Tetragonal CaScS2 from first principles

This crystal was derived from CaYS2 (P4/mmm; itself a constructed crystal) by replacing Y by Sc.

How was it computed?
The geometry is from r2SCAN (our DFT code, 500 eV cutoff) under symmetry constraints. Values from PBEsol (our DFT code) follow a separate relaxation.

Computing times, on virtual CPUs of a shared AMD EPYC server
Method | k-points | One run
r2SCAN (our DFT code) | 10×10×7 | 35 s on 1 CPU
PBEsol (our DFT code) | 10×10×7 | 27 s on 1 CPU
TM (VASP) | 10×10×7 | not given
LAK (VASP) | 10×10×7 | not given
HSE06 (our DFT code) | 8×8×6 | 45 s on 2 CPUs
HSE12s (our DFT code) | 8×8×6 | 48 s on 2 CPUs
One run is the wall time to compute the 4-atom cell from scratch, at fixed geometry with those k-points, plus any analysis of its bands, orbitals and charges, which differs between methods.

The formation energy's elemental references include the S8 molecule. The plasma energy is the unscreened one, from the bands' slopes on the Fermi surface, which was sampled on a fine grid of its own, and not on the k-mesh. It is not the plasmon's energy, which is shifted by transitions between bands. Among metals that have been measured, Drude fits to optical data mostly come within 10% of such values for simple and noble metals. They are up to about 40% lower for transition metals and their compounds, and lower still for strongly correlated ones. The mean over directions is a root mean square. The resistivity is only the part that phonons cause in a perfect, ordered crystal, by the Boltzmann equation with harmonic phonons and no thermal expansion. In tests, half of 74 compounds measured 1.1 to 2 times r2SCAN's value, or 1.2 to 2.1 times PBEsol's, in part from their defects. A quarter measured more, carbides often several times as much, and a few about a third less than was computed. The mean over directions is the inverse of the mean conductivity, and is near a polycrystal's value.

Where are the atoms?
The crystal is tetragonal, P4/mmm (No. 123), with a = 3.841 Å, c = 5.433 Å. Its sites are S 1b (0, 0, 1/2), 1c (1/2, 1/2, 0); Ca 1a (0, 0, 0); Sc 1d (1/2, 1/2, 1/2).

What does the calculation predict?
Method | Formation energy (eV/atom) | Volume per atom (Å³) | Resistivity from phonons at 300 K (mean over directions), in μΩ cm | Drude plasma energy (mean over directions), in eV
r2SCAN | −2.222 | 20.04 | n/a | 4.46
PBEsol | −2.039 | 19.30 | 29.0 | 4.60

It has no band gap in r2SCAN, and the states at the Fermi level are mainly Sc d. It has none in HSE06 or HSE12s either.

What is known of its stability?
At 0 K, r2SCAN finds an imaginary vibration in a supercell of 432 atoms, which may only come from too few k-points, though PBEsol finds no imaginary vibration in a supercell of 72 atoms.